Relaxed structures: amorphous SiO2/HfO2 with an oxide layer of 75% W and 25% Gd

Each slab has the added oxide between SiO2 below and HfO2 above. Learned potentials melted, quenched and relaxed it. DFT then relaxed only its middle, for up to 12 steps.

A slab (Gd2Hf24O117Si24W6), relaxed in r2SCAN:
173
Lattice="10.5 0 0 0 10.5 0 0 0 30" pbc="T T F"
O 7.251 0.693 5.1
O 0.292 7.362 5.131
O 4.544 0.043 5.184
O 9.718 9.804 5.216
O 3.735 7.748 5.325
O 1.915 9.595 5.255
O 0.119 4.393 5.548
O 5.562 2.706 5.573
Si 5.759 1.071 5.737
Si 0.486 8.895 5.7
Si 3.477 9.357 5.706
Si 8.717 0.44 5.832
O 9.642 1.796 5.83
O 4.323 5.068 5.83
Si 0.344 5.976 6.027
Si 3.5 6.407 6.287
Si 5.507 4.121 6.445
Si 10.071 3.192 6.542
O 1.92 6.02 6.505
O 6.832 5.11 6.577
O 9.479 6.137 6.957
O 5.866 0.78 7.333
O 8.721 3.647 7.307
O 0.529 8.757 7.334
O 3.595 9.379 7.334
O 8.28 10.356 7.303
Si 8.234 5.179 7.444
O 4.152 6.838 7.714
O 6.113 8.684 7.719
O 0.654 3.058 7.759
O 5.189 3.599 7.953
Si 6.819 10.139 7.986
Si 4.563 8.34 8.138
O 0.574 0.648 8.33
O 2.886 2.267 8.41
Si 1.316 2.031 8.728
Si 0.458 9.596 8.706
Si 4.226 2.889 9.077
O 8.311 5.465 9.053
O 9.592 9.393 9.517
O 1.726 9.161 9.62
O 6.815 10.224 9.629
O 4.433 8.305 9.754
O 4.673 1.573 9.94
O 6.648 6.896 10.041
O 0.944 2.481 10.21
O 4.03 4.014 10.253
Si 8.087 6.257 10.448
Si 5.381 7.509 10.8
O 9.116 7.409 10.986
Si 9.473 9.007 11.086
Si 1.971 9.204 11.232
O 9.048 2.938 11.318
Si 6.73 9.976 11.252
Si 4.285 1.004 11.406
Si 0.155 3.308 11.363
O 0.405 4.875 11.503
O 3.036 10.46 11.495
O 6.281 3.475 11.613
O 4.74 6.208 11.573
O 7.977 5.291 11.746
O 5.982 8.614 11.784
O 0.398 9.37 11.795
O 8.266 9.862 11.757
O 2.475 7.84 11.873
O 5.745 0.562 11.956
W 4.697 4.429 12.042
Si 7.868 3.712 12.137
O 3.778 2.301 12.333
O 0.912 2.568 12.632
O 2.858 4.449 12.835
Gd 1.305 6.356 12.895
Si 2.395 2.873 13.108
O 8.014 3.334 13.686
O 5.361 4.741 13.662
O 10.137 7.308 13.973
O 2.436 2.411 14.613
O 2.158 7.037 15.015
Si 8.692 2.928 15.177
O 9.917 3.962 15.414
O 7.737 6.943 15.391
O 9.011 1.398 15.526
W 9.432 7.472 15.617
O 4.148 0.974 15.655
Gd 6.291 5.326 15.713
O 6.276 9.763 15.863
O 7.473 3.493 16.163
O 4.798 3.585 16.208
O 9.592 9.152 16.22
W 3.24 2.799 16.273
O 2.191 4.239 16.542
O 4.441 6.282 16.485
W 3.014 7.311 16.554
O 3.652 8.986 16.635
O 10.212 6.332 16.733
W 5.082 10.484 16.848
Hf 9.77 0.53 17.311
Hf 0.163 4.135 17.31
O 0.356 2.219 17.364
O 5.979 1.39 17.576
O 6.547 7.968 17.746
O 3.118 1.865 17.799
O 2.038 6.981 18.032
Hf 6.985 3.091 18.137
O 6.588 5.235 18.092
O 8.443 1.696 18.301
O 0.817 10.136 18.337
O 8.993 4.282 18.452
O 4.651 10.128 18.855
O 5.072 3.296 19.124
O 1.303 4.644 19.087
W 6.645 6.86 19.06
O 8.698 9.938 19.069
O 4.844 6.725 19.644
O 8.461 6.8 19.626
Hf 3.8 1.653 19.665
O 1.766 1.589 19.945
Hf 1.511 6.64 20.022
O 7.389 3.051 20.162
Hf 1.357 9.975 20.168
Hf 8.497 1.329 20.289
O 0.175 8.162 20.344
O 2.747 8.308 20.277
Hf 8.684 4.628 20.4
Hf 4.789 4.676 20.527
O 6.629 8.286 20.481
Hf 4.653 8.964 20.497
Hf 8.722 8.752 20.554
O 9.906 2.899 20.727
Hf 1.334 3.434 20.678
O 3.417 3.139 20.93
O 6.708 5.421 20.946
O 3.449 0.127 21.003
O 10.095 0.151 21.043
O 6.918 0.402 21.039
O 10.457 5.516 21.03
O 3.01 5.624 21.004
O 1.497 4.263 22.62
O 4.996 4.261 22.618
O 8.494 4.263 22.621
O 1.498 9.514 22.617
O 4.995 9.51 22.619
O 8.494 9.513 22.616
O 1.497 1.54 22.813
O 4.995 1.537 22.813
O 8.495 1.539 22.812
O 1.495 6.788 22.811
O 4.995 6.785 22.813
O 8.495 6.788 22.812
Hf 3.245 0.423 23.104
Hf 6.745 0.423 23.103
Hf 10.245 0.425 23.1
Hf 3.244 5.672 23.101
Hf 6.744 5.672 23.104
Hf 10.244 5.674 23.104
Hf 1.497 3.008 24.204
Hf 4.996 3.007 24.202
Hf 8.496 3.008 24.203
Hf 1.496 8.258 24.2
Hf 4.996 8.256 24.202
Hf 8.496 8.259 24.2
O 3.246 1.858 24.63
O 6.746 1.858 24.629
O 10.245 1.86 24.628
O 3.246 4.299 24.575
O 6.743 4.299 24.576
O 10.245 4.302 24.576
O 3.244 7.108 24.626
O 6.746 7.108 24.629
O 10.245 7.111 24.628
O 3.245 9.549 24.576
O 6.746 9.549 24.575
O 10.245 9.552 24.569

A slab (Gd2Hf24O117Si24W6), relaxed in r2SCAN:
173
Lattice="10.5 0 0 0 10.5 0 0 0 30" pbc="T T F"
O 6.674 5.241 5.052
O 9.338 4.465 5.193
O 5.724 2.921 5.296
O 8.583 6.984 5.282
O 5.652 0.36 5.426
O 3.814 4.537 5.507
O 0.122 8.522 5.524
O 7.84 9.416 5.52
O 0.932 2.723 5.569
Si 8.158 5.497 5.682
O 5.369 8.294 5.672
O 1.144 0.239 5.767
Si 5.435 4.437 5.751
O 3.397 1.702 5.86
O 3.029 6.829 5.888
Si 9.041 8.372 5.938
Si 5.002 1.686 6.042
Si 0.051 3.935 6.147
Si 6.322 9.556 6.086
Si 1.845 1.586 6.269
O 1.177 5.092 6.369
O 2.973 9.179 6.413
Si 1.333 9.261 6.371
Si 2.759 5.348 6.47
Si 4.019 7.942 6.504
O 5.596 4.886 7.313
O 8.157 5.403 7.309
O 9.838 3.473 7.541
O 5.412 1.902 7.588
O 8.956 8.503 7.56
O 6.14 9.698 7.704
O 1.737 1.59 7.889
O 4.577 7.365 7.941
O 0.969 8.95 7.927
O 3.217 5.222 8.053
Si 8.679 4.283 8.36
Si 4.744 5.787 8.366
O 9.903 0.354 8.622
Si 9.995 9.21 8.572
O 7.448 3.324 8.818
Si 6.132 2.371 8.953
Si 0.75 1.219 9.132
Si 6.278 9.917 9.282
O 9.28 5.044 9.635
O 6.5 0.964 9.67
O 0.566 2.621 9.946
O 5.014 3.024 9.873
O 4.959 5.571 9.943
O 7.569 9.24 9.907
O 9.93 8.514 10.042
O 4.998 9.228 10.038
O 1.483 0.262 10.262
O 2.796 4.064 10.674
Si 4.428 4.232 10.782
O 7.806 6.884 10.843
Si 8.516 8.327 10.817
Si 1.474 3.275 11.141
Si 8.748 5.546 11.09
Si 4.407 9.413 11.506
O 3.746 0.369 11.619
Si 2.136 0.566 11.724
O 8.038 4.372 11.866
O 9.935 6.348 11.881
O 0.509 4.171 12.062
O 3.344 8.323 12.073
O 1.877 2.072 12.158
O 5.018 4.16 12.251
O 8.545 9.072 12.322
O 5.673 9.427 12.581
O 1.629 10.077 12.913
O 7.403 1.06 12.993
O 2.495 5.648 13.014
W 0.78 5.714 13.123
Gd 6.748 3.424 13.221
Si 2.175 8.579 13.203
O 0.896 7.642 13.325
W 7.238 9.842 13.389
O 7.162 8.116 14.428
O 2.924 8.429 14.682
O 0.278 5.156 14.775
O 7.501 4.741 14.886
O 5.363 2.507 14.996
O 7.076 10.332 15.244
O 3.809 4.768 15.525
W 6.618 8.645 16.16
W 4.762 3.548 16.276
Si 7.335 5.339 16.326
O 10.425 0.228 16.391
O 4.889 8.846 16.365
O 1.1 7.279 16.514
W 2.714 7.996 16.472
O 6.643 6.81 16.554
O 0.951 2.858 16.694
Gd 0.426 4.999 16.913
O 6.27 4.312 17.122
O 8.695 5.574 17.262
O 3.675 2.624 17.404
O 3.486 6.649 17.413
O 2.587 9.517 17.425
W 0.073 1.518 17.509
O 8.979 2.454 17.662
O 7.553 9.168 17.666
O 1.545 1.245 18.847
O 1.875 4.628 18.98
O 9.715 0.626 19.209
O 9.816 4.444 19.245
O 9.651 7.97 19.221
O 7.201 1.02 19.303
O 4.342 4.446 19.3
Hf 8.597 6.184 19.295
O 1.887 7.876 19.328
O 4.366 8.105 19.315
O 4.16 0.923 19.382
Hf 3.092 2.751 19.354
Hf 3.054 9.668 19.439
Hf 3.16 6.245 19.473
Hf 8.262 9.646 19.512
Hf 8.254 2.796 19.59
O 7.282 4.658 19.727
O 7.177 7.43 19.873
Hf 5.695 0.951 20.73
Hf 0.454 0.972 20.772
Hf 5.608 4.321 20.808
Hf 0.614 4.51 20.758
Hf 0.477 7.966 20.753
Hf 5.604 8.084 20.834
O 1.606 9.828 20.847
O 1.616 2.725 20.866
O 6.811 9.723 20.929
O 1.742 6.161 21.046
O 6.771 2.665 21.053
O 9.539 2.613 21.157
O 4.287 2.719 21.18
O 4.583 6.211 21.167
O 9.624 6.2 21.166
O 9.579 9.666 21.249
O 4.3 9.716 21.265
O 0.244 0.947 22.88
O 5.492 0.938 22.875
O 5.486 4.441 22.87
O 0.237 4.455 22.877
O 5.494 7.937 22.878
O 0.245 7.961 22.887
O 2.963 0.945 23.072
O 8.213 0.945 23.076
O 2.957 4.444 23.063
O 8.209 4.451 23.07
O 2.963 7.947 23.075
O 8.215 7.949 23.082
Hf 4.073 2.695 23.352
Hf 9.323 2.7 23.357
Hf 4.077 6.194 23.354
Hf 9.327 6.199 23.366
Hf 4.079 9.695 23.359
Hf 9.331 9.7 23.371
Hf 1.49 0.948 24.465
Hf 6.739 0.943 24.463
Hf 1.489 4.448 24.46
Hf 6.735 4.444 24.459
Hf 1.495 7.949 24.47
Hf 6.74 7.942 24.467
O 0.189 2.707 24.831
O 5.438 2.695 24.829
O 0.196 6.204 24.84
O 5.442 6.187 24.832
O 5.443 9.691 24.836
O 2.633 2.699 24.882
O 7.88 2.696 24.882
O 2.639 6.194 24.881
O 7.885 6.192 24.891
O 0.195 9.707 24.851
O 2.638 9.7 24.887
O 7.885 9.696 24.893

A slab (Gd2Hf24O117Si24W6), relaxed in r2SCAN:
173
Lattice="10.5 0 0 0 10.5 0 0 0 30" pbc="T T F"
O 9.456 5.36 5.038
O 4.896 7.964 5.033
O 6.75 5.894 5.059
O 4.37 0.25 5.334
O 0.571 7.324 5.334
O 1.628 4.806 5.42
O 2.514 9.02 5.435
O 4.18 5.397 5.492
Si 5.356 6.507 5.652
O 6.089 2.103 5.8
O 3.513 2.834 5.779
Si 0.357 5.767 5.773
Si 4.083 9.208 5.758
O 0.042 10.028 5.788
Si 8.049 5.33 5.864
Si 1.043 8.726 5.994
Si 3.06 4.377 6.092
Si 4.574 1.642 6.152
O 7.927 3.803 6.373
O 8.487 1.21 6.569
Si 7.349 2.369 6.781
Si 9.803 0.37 6.992
O 8.207 6.273 7.185
O 5.62 6.753 7.235
O 4.476 9.098 7.339
O 0.142 5.611 7.394
O 1.114 8.47 7.587
O 0.369 1.413 7.696
O 2.906 4.525 7.716
O 4.504 1.344 7.756
O 9.441 9.755 8.12
Si 4.758 7.742 8.172
O 6.78 2.412 8.317
Si 9.351 6.058 8.299
O 3.315 7.041 8.339
Si 0.017 8.71 8.744
Si 5.499 1.673 8.964
Si 2.855 5.586 8.977
O 9.576 7.447 9.052
Si 0.776 1.733 9.214
O 0.852 3.303 9.432
O 9.33 4.971 9.504
O 5.47 8.17 9.547
O 2.212 1.083 9.552
O 1.42 5.716 9.774
O 6.248 0.59 9.953
O 4.42 2.319 10.011
O 0.866 8.929 10.11
Si 0.285 4.604 10.177
O 3.883 5.156 10.177
O 10.188 1.147 10.285
O 3.713 9.752 10.883
Si 4.854 8.618 10.989
W 3.302 1.226 11.11
O 6.696 2.84 11.27
Si 6.351 1.282 11.432
O 4.282 7.284 11.636
Si 4.164 5.686 11.698
Si 0.983 9.133 11.709
O 0.078 4.36 11.76
Si 10.391 0.78 11.85
O 1.547 0.231 11.967
O 2.592 2.488 12.027
O 6.06 8.992 12.028
O 4.923 1.063 12.192
O 5.559 5.035 12.232
O 9.983 9.719 12.167
O 7.488 0.618 12.391
Si 6.612 3.847 12.556
O 1.718 8.026 12.57
O 9.865 2.003 12.719
O 8.171 4.281 12.713
O 2.924 5.576 12.742
Si 9.668 3.632 12.9
Si 2.167 6.78 13.584
W 6.753 9.832 13.552
O 6.153 3.02 13.857
O 0.77 6.21 14.122
O 8.289 9.325 14.249
O 9.988 3.839 14.466
O 6.084 8.186 14.596
O 5.961 0.395 14.723
O 3.018 7.215 14.876
O 8.807 6.862 15.176
Hf 10.203 5.45 15.538
Hf 6.073 2.357 15.678
W 7.47 7.921 15.756
O 6.579 4.136 16.273
O 4.308 2.243 16.569
O 7.621 1.455 16.674
O 10.277 0.33 16.915
O 1.092 5.999 16.923
O 6.752 6.747 16.871
O 7.945 9.267 16.851
O 1.543 2.945 16.975
Gd 3.182 6.825 16.953
O 9.182 5.002 17.417
O 4.934 9.394 17.389
O 3.59 4.679 17.451
W 8.763 0.45 17.692
W 3.076 2.995 17.739
Hf 7.097 4.919 17.932
O 3.133 0.882 18.562
O 2.857 8.46 18.576
Hf 0.127 5.818 18.699
O 6.157 3.333 18.834
W 4.168 9.854 18.879
O 0.174 7.802 19.025
O 9.104 1.653 19.089
O 5.834 6.037 19.061
O 8.63 9.729 19.176
O 2.096 6.166 19.49
O 2.584 3.299 19.619
O 8.765 6.261 19.577
O 5.478 0.616 19.685
O 5.349 8.605 20.212
Hf 1.784 8.189 20.368
Hf 9.144 8.196 20.43
O 0.213 4.66 20.493
Gd 2.127 1.229 20.735
Hf 5.718 2.962 20.659
O 3.049 9.742 20.677
Hf 5.513 6.509 20.836
O 0.185 9.722 20.792
Hf 9.174 0.688 20.895
O 4.461 4.64 20.965
Hf 2.485 4.99 20.964
O 7.222 4.242 21.162
Hf 8.888 5.172 21.244
Hf 6.029 10.165 21.31
O 3.505 6.998 21.434
O 7.859 9.566 21.431
O 7.205 1.592 21.459
O 0.155 1.885 21.536
O 7.483 6.984 21.521
O 0.189 7.206 21.522
O 4.045 1.97 21.558
O 2.085 0.576 23.129
O 5.595 0.577 23.13
O 9.085 0.575 23.133
O 2.085 5.827 23.129
O 5.592 5.828 23.131
O 9.085 5.824 23.133
O 2.084 3.1 23.322
O 5.587 3.102 23.323
O 9.084 3.1 23.329
O 2.087 8.351 23.321
O 5.589 8.352 23.325
O 9.087 8.35 23.327
Hf 0.334 1.985 23.615
Hf 3.837 1.988 23.613
Hf 7.335 1.984 23.618
Hf 0.335 7.236 23.614
Hf 3.837 7.237 23.613
Hf 7.338 7.235 23.616
Hf 2.086 4.571 24.711
Hf 5.587 4.571 24.713
Hf 9.085 4.571 24.716
Hf 2.088 9.821 24.711
Hf 5.59 9.821 24.713
Hf 9.088 9.82 24.716
O 0.336 0.613 25.088
O 3.838 0.614 25.081
O 7.337 0.611 25.091
O 0.337 3.423 25.14
O 3.834 3.423 25.137
O 7.333 3.421 25.143
O 0.334 5.863 25.087
O 3.835 5.863 25.082
O 7.336 5.861 25.09
O 0.339 8.673 25.139
O 3.837 8.674 25.138
O 7.338 8.67 25.142

A slab (Gd2Hf24O117Si24W6), relaxed in r2SCAN:
173
Lattice="10.5 0 0 0 10.5 0 0 0 30" pbc="T T F"
O 3.771 7.743 5.035
O 9.585 5.311 5.139
O 9.933 0.17 5.313
O 9.465 2.635 5.262
O 1.26 6.575 5.312
O 5.697 9.625 5.316
O 1.648 9.165 5.413
O 7.476 1.032 5.676
Si 2.315 7.725 5.731
O 9.752 8.157 5.692
O 6.062 6.858 5.806
Si 5.131 8.196 5.822
Si 10.224 6.617 5.877
Si 9.016 1.282 6.03
O 4.958 1.707 6.013
Si 0.182 9.459 6.029
Si 6.038 0.501 6.139
Si 9.757 3.975 6.067
O 5.662 4.224 6.381
O 0.708 3.971 6.784
Si 4.71 3.021 6.95
O 3.136 3.356 6.979
Si 5.891 5.716 6.981
O 8.655 4.036 7.255
O 2.402 7.455 7.342
O 9.818 6.382 7.448
O 4.741 8.423 7.393
O 0.458 9.829 7.605
O 6.136 0.165 7.698
O 9.345 1.273 7.65
Si 1.774 3.389 7.849
O 4.539 5.926 7.872
O 7.151 5.95 7.969
Si 8.667 5.42 8.089
Si 3.788 7.325 8.149
O 1.317 1.88 8.28
Si 0.189 0.711 8.439
O 5.104 2.772 8.495
O 2.1 4.44 9.012
Si 5.995 10.368 9.296
O 9.195 5.108 9.605
O 3.373 7.733 9.62
O 7.09 9.232 9.65
O 4.543 9.911 9.95
O 0.045 0.323 9.975
Si 5.16 2.503 10.092
O 6.181 1.234 10.164
O 0.964 6.314 10.376
O 8.894 7.461 10.399
Si 2.104 5.152 10.461
O 3.67 2.224 10.74
Si 9.854 6.167 10.66
O 6.149 7.02 10.71
Si 7.425 8.07 10.733
Si 3.524 8.914 10.697
O 5.765 3.733 10.925
O 3.586 5.684 10.905
O 2.117 9.537 11.139
Si 0.807 0.005 11.371
O 1.716 3.943 11.464
Si 4.812 6.551 11.557
O 1.416 1.385 11.948
Si 2.513 2.579 11.851
O 4.205 8.083 12.005
O 7.769 4.738 12.198
O 7.597 8.737 12.203
O 9.952 5.83 12.25
O 10.182 9.808 12.295
Si 6.253 4.227 12.401
O 5.352 5.594 12.748
Si 8.692 9.718 12.985
O 7.946 0.625 13.098
O 3.12 2.861 13.319
O 6.212 3.097 13.53
W 9.075 4.89 13.64
O 9.091 3.126 13.904
O 3.367 0.477 14.207
Gd 4.971 9.514 14.284
O 8.854 9.038 14.441
Hf 7.468 1.902 14.576
O 7.771 5.553 14.663
O 10.405 5.253 14.868
W 2.786 2.01 15.011
O 6.048 0.646 15.271
O 1.911 3.74 15.423
O 6.485 8.479 15.454
O 1.271 1.288 15.654
O 4.27 5.837 15.687
O 3.557 8.452 15.656
O 8.887 0.718 15.849
Gd 6.531 6.365 16.191
W 8.097 9.406 16.189
O 4.037 2.173 16.28
O 1.34 6.768 16.255
O 7.144 2.776 16.4
W 0.778 4.713 16.546
W 3.16 6.947 16.515
O 8.358 7.611 16.791
O 10.265 3.141 16.882
O 9.789 9.421 17.201
Hf 10.489 0.9 17.255
Hf 5.702 1.308 17.386
O 7.04 10.198 17.447
O 9.879 5.441 17.621
O 1.691 10.14 17.589
O 2.211 4.948 17.692
O 4.328 10.242 17.807
Hf 8.3 3.47 17.918
O 6.932 5.111 17.92
O 3.903 7.048 18.168
Hf 9.922 7.539 18.226
O 9.204 1.683 18.613
W 2.871 0.293 18.786
O 6.766 2.214 18.809
O 1.466 1.657 18.977
O 4.178 1.82 19.032
O 1.255 7.018 19.149
O 8.306 7.004 19.3
Hf 2.902 5.796 19.645
O 10.106 8.914 19.738
O 8.195 3.991 19.934
Hf 6.955 5.504 19.89
O 4.9 4.729 20.093
O 2.555 9.698 20.175
O 1.856 4.316 20.319
Hf 8.101 1.531 20.386
O 7.786 10.137 20.461
Hf 1.203 2.595 20.834
Hf 4.707 2.806 20.751
Hf 1.161 8.175 20.851
Hf 8.306 8.293 20.904
O 2.767 6.929 21.239
O 9.933 1.764 21.289
O 2.974 1.877 21.335
O 6.327 1.906 21.333
O 6.725 6.977 21.258
O 9.986 7.186 21.451
O 1.185 3.058 22.974
O 4.691 3.057 22.968
O 8.189 3.058 22.971
O 1.19 8.309 22.984
O 4.692 8.309 22.984
O 8.194 8.312 22.985
O 1.189 0.531 23.171
O 4.69 0.529 23.171
O 8.19 0.53 23.178
O 1.191 5.783 23.172
O 4.691 5.783 23.167
O 8.19 5.785 23.172
Hf 2.94 1.647 23.454
Hf 6.44 1.645 23.456
Hf 9.939 1.648 23.46
Hf 2.941 6.9 23.465
Hf 6.441 6.901 23.464
Hf 9.941 6.901 23.466
Hf 1.19 4.311 24.558
Hf 4.69 4.31 24.552
Hf 8.188 4.31 24.556
Hf 1.19 9.565 24.567
Hf 4.689 9.564 24.567
Hf 8.19 9.562 24.571
O 2.941 3.018 24.923
O 6.439 3.016 24.925
O 9.936 3.018 24.931
O 2.94 8.271 24.938
O 6.441 8.268 24.94
O 9.943 8.27 24.941
O 2.94 0.214 24.988
O 6.436 0.211 24.992
O 9.941 0.213 24.992
O 2.942 5.458 24.986
O 6.438 5.457 24.985
O 9.94 5.458 24.986

A slab (Gd2Hf24O117Si24W6), relaxed in r2SCAN:
173
Lattice="10.5 0 0 0 10.5 0 0 0 30" pbc="T T F"
O 0.125 0.099 5.019
O 0.422 7.996 5.076
O 2.744 9.601 5.226
O 8.546 9.056 5.322
O 8.246 1.367 5.443
Si 1.164 9.407 5.484
O 7.656 3.997 5.628
O 8.871 6.288 5.586
Si 9.131 0.048 5.726
Si 9.46 7.758 5.806
O 4.395 0.877 6.176
O 6.388 6.367 6.163
O 4.925 8.612 6.24
Si 7.792 2.586 6.433
Si 7.702 5.45 6.362
Si 3.871 9.848 6.41
O 3.899 6.18 6.883
Si 5.206 7.167 6.923
O 3.931 3.467 6.987
O 6.352 2.299 7.087
O 1.158 9.436 7.096
Si 4.771 2.083 7.219
O 9.624 7.905 7.442
O 9.299 10.493 7.355
O 8.867 2.793 7.644
Si 3.706 4.853 7.819
Si 10.282 9.322 7.902
O 7.91 5.144 7.968
O 3.472 9.816 7.998
O 2.251 5.004 8.518
O 5.641 7.363 8.489
O 4.45 1.598 8.732
Si 8.786 3.986 8.755
O 10.303 4.485 8.82
O 4.711 4.529 9.064
Si 3.938 0.156 9.316
O 0.221 9.764 9.371
Si 1.18 4.586 9.603
O 5.343 10.256 10.024
Si 5.481 7.201 10.109
O 8.401 3.407 10.179
O 1.8 3.224 10.268
O 2.638 10.473 10.338
Si 5.218 4.531 10.596
O 6.2 5.819 10.559
O 3.924 7.125 10.682
O 8.187 9.787 10.725
Si 1.018 10.29 10.667
O 0.867 5.635 10.804
Si 6.551 9.803 11.014
O 6.244 8.236 11.052
O 6.096 3.324 11.194
O 0.611 1.237 11.328
Si 7.662 3.505 11.611
Si 1.468 2.557 11.702
O 4.042 4.782 11.686
O 0.311 9.242 11.728
Si 9.178 9.22 11.954
Si 3.727 6.33 12.144
O 8.11 4.94 12.219
O 8.676 7.685 12.212
O 6.425 0.158 12.393
Si 0.927 5.372 12.408
O 8.043 2.291 12.591
O 0.806 3.743 12.597
O 2.719 2.088 12.668
O 2.262 6.162 12.849
Si 8.688 6.258 12.967
O 8.891 10.313 13.126
Si 7.649 0.852 13.258
O 10.238 5.961 13.306
O 4.612 7.042 13.261
O 7.808 6.282 14.348
O 4.752 1.192 14.356
O 5.689 4.391 14.359
W 3.161 2.034 14.485
O 1.959 8.612 14.633
O 7.287 1.056 14.81
O 9.623 8.397 14.754
Gd 4.027 7.855 15.136
O 1.982 0.967 15.203
O 2.89 3.682 15.172
W 6.621 5.358 15.429
W 0.532 8.584 15.714
Hf 5.837 0.945 16.114
O 5.758 6.778 16.081
O 8.028 4.344 16.3
O 5.31 9.572 16.4
O 3.217 5.979 16.464
O 4.052 1.943 16.63
O 0.474 10.013 16.794
O 0.708 7.102 16.857
O 8.391 9.493 16.921
O 5.626 4.322 17.127
Hf 3.426 3.906 17.222
O 3.016 8.537 17.265
Gd 2.262 0.588 17.62
O 6.765 1.948 17.677
W 2.283 6.849 17.896
W 7.329 3.898 17.991
O 1.912 2.677 18.139
O 1.996 5.051 18.344
Hf 5.06 8.735 18.296
O 6.92 7.721 18.412
W 8.294 9.033 18.563
O 8.796 3.034 18.806
O 7.612 5.468 18.799
O 4.092 6.9 18.755
O 9.614 7.786 18.895
O 4.06 10.369 18.864
O 6.626 10.061 18.968
O 3.901 3.716 19.215
O 9.028 0.098 19.483
Hf 7.095 1.38 19.692
O 1.729 7.24 19.653
O 6.547 3.42 19.788
O 1.674 0.316 19.871
Hf 1.814 3.686 19.973
Hf 6.865 6.78 20.326
O 0.208 5.055 20.421
O 5.37 8.18 20.395
Hf 3.588 0.267 20.721
O 5.389 1.444 20.737
O 0.318 2.454 20.706
Hf 9.22 3.738 20.728
Hf 3.703 7.027 20.761
Hf 10.14 7.231 20.792
Hf 10.453 0.363 20.867
Hf 4.836 3.575 20.878
O 8.174 8.207 20.948
O 5.385 5.582 20.959
O 2.977 2.207 21.219
O 2.865 5.15 21.227
O 8.277 1.899 21.278
O 8.244 5.485 21.296
O 3.047 8.896 21.325
O 0.274 8.956 21.282
O 4.173 0.136 22.871
O 9.426 0.138 22.883
O 4.173 3.643 22.876
O 9.425 3.64 22.884
O 4.173 7.136 22.873
O 9.426 7.135 22.883
O 1.647 0.136 23.069
O 6.898 0.137 23.073
O 1.644 3.64 23.064
O 6.899 3.638 23.073
O 1.643 7.134 23.07
O 6.897 7.138 23.076
Hf 2.763 1.889 23.351
Hf 8.016 1.887 23.364
Hf 2.764 5.387 23.356
Hf 8.015 5.389 23.367
Hf 2.761 8.885 23.353
Hf 8.014 8.888 23.365
Hf 0.181 0.136 24.464
Hf 5.424 0.136 24.458
Hf 0.181 3.637 24.465
Hf 5.427 3.638 24.461
Hf 0.179 7.135 24.468
Hf 5.423 7.137 24.462
O 4.131 1.888 24.825
O 9.385 1.887 24.838
O 4.129 5.396 24.834
O 9.383 5.393 24.844
O 4.13 8.889 24.826
O 9.386 8.889 24.837
O 1.328 1.89 24.881
O 6.572 1.887 24.885
O 1.328 5.383 24.887
O 6.571 5.386 24.889
O 1.329 8.884 24.886
O 6.572 8.888 24.889
